Relaxed surfaces of Hf5Pd25Te8 (I4/m)

Miller indices refer to the conventional cell with roughly a = 9.0 Å, c = 20.2 Å. A slab's termination, or an adsorbate's site, needn't be the most stable one. Unless it was free, the lattice is the bulk crystal's, which may come from another functional.

A (001) slab (Hf5Pd25Te8), relaxed in RPBE:
38
Lattice="8.9332 0 0 0 8.9332 0 0 0 22.5717" pbc="T T F"
Te 5.43 1.75 7.487
Te 1.75 3.503 7.487
Te 7.183 5.43 7.487
Te 3.503 7.183 7.487
Pd 4.467 0 9.26
Pd 7.176 0.876 9.303
Pd 0.876 1.758 9.303
Pd 3.573 2.672 9.252
Pd 6.261 3.573 9.252
Pd 0 4.467 9.26
Pd 2.672 5.36 9.252
Pd 5.36 6.261 9.252
Pd 8.057 7.176 9.303
Pd 1.758 8.057 9.303
Pd 0 0 11.286
Hf 2.644 0.888 11.286
Pd 5.323 1.803 11.286
Hf 8.046 2.644 11.286
Pd 1.803 3.611 11.286
Hf 4.467 4.467 11.286
Pd 7.13 5.323 11.286
Hf 0.888 6.289 11.286
Pd 3.611 7.13 11.286
Hf 6.289 8.046 11.286
Pd 4.467 0 13.312
Pd 7.176 0.876 13.269
Pd 0.876 1.758 13.269
Pd 3.573 2.672 13.32
Pd 6.261 3.573 13.32
Pd 0 4.467 13.312
Pd 2.672 5.36 13.32
Pd 5.36 6.261 13.32
Pd 8.057 7.176 13.269
Pd 1.758 8.057 13.269
Te 5.43 1.75 15.085
Te 1.75 3.503 15.085
Te 7.183 5.43 15.085
Te 3.503 7.183 15.085

A (001) slab with H added as an adsorbate (HHf5Pd25Te8), relaxed in RPBE with the first 24 atoms held:
39
Lattice="8.9332 0 0 0 8.9332 0 0 0 22.5717" pbc="T T F"
Te 5.43 1.75 6.237
Te 1.75 3.503 6.237
Te 7.183 5.43 6.237
Te 3.503 7.183 6.237
Pd 4.467 0 8.01
Pd 3.573 2.672 8.002
Pd 6.261 3.573 8.002
Pd 0 4.467 8.01
Pd 2.672 5.36 8.002
Pd 5.36 6.261 8.002
Pd 7.176 0.876 8.053
Pd 0.876 1.758 8.053
Pd 8.057 7.176 8.053
Pd 1.758 8.057 8.053
Pd 0 0 10.036
Hf 2.644 0.888 10.036
Pd 5.323 1.803 10.036
Hf 8.046 2.644 10.036
Pd 1.803 3.611 10.036
Hf 4.467 4.467 10.036
Pd 7.13 5.323 10.036
Hf 0.888 6.289 10.036
Pd 3.611 7.13 10.036
Hf 6.289 8.046 10.036
Pd 4.467 -0.001 12.049
Pd 7.178 0.869 12.044
Pd 0.869 1.755 12.043
Pd 0 4.466 12.05
Pd 8.064 7.177 12.043
Pd 1.756 8.064 12.043
Pd 3.555 2.674 12.067
Pd 6.259 3.554 12.067
Pd 2.675 5.378 12.067
Pd 5.38 6.259 12.066
H 0.004 8.918 12.41
Te 5.389 1.747 13.847
Te 1.748 3.544 13.846
Te 7.186 5.388 13.846
Te 3.545 7.185 13.846
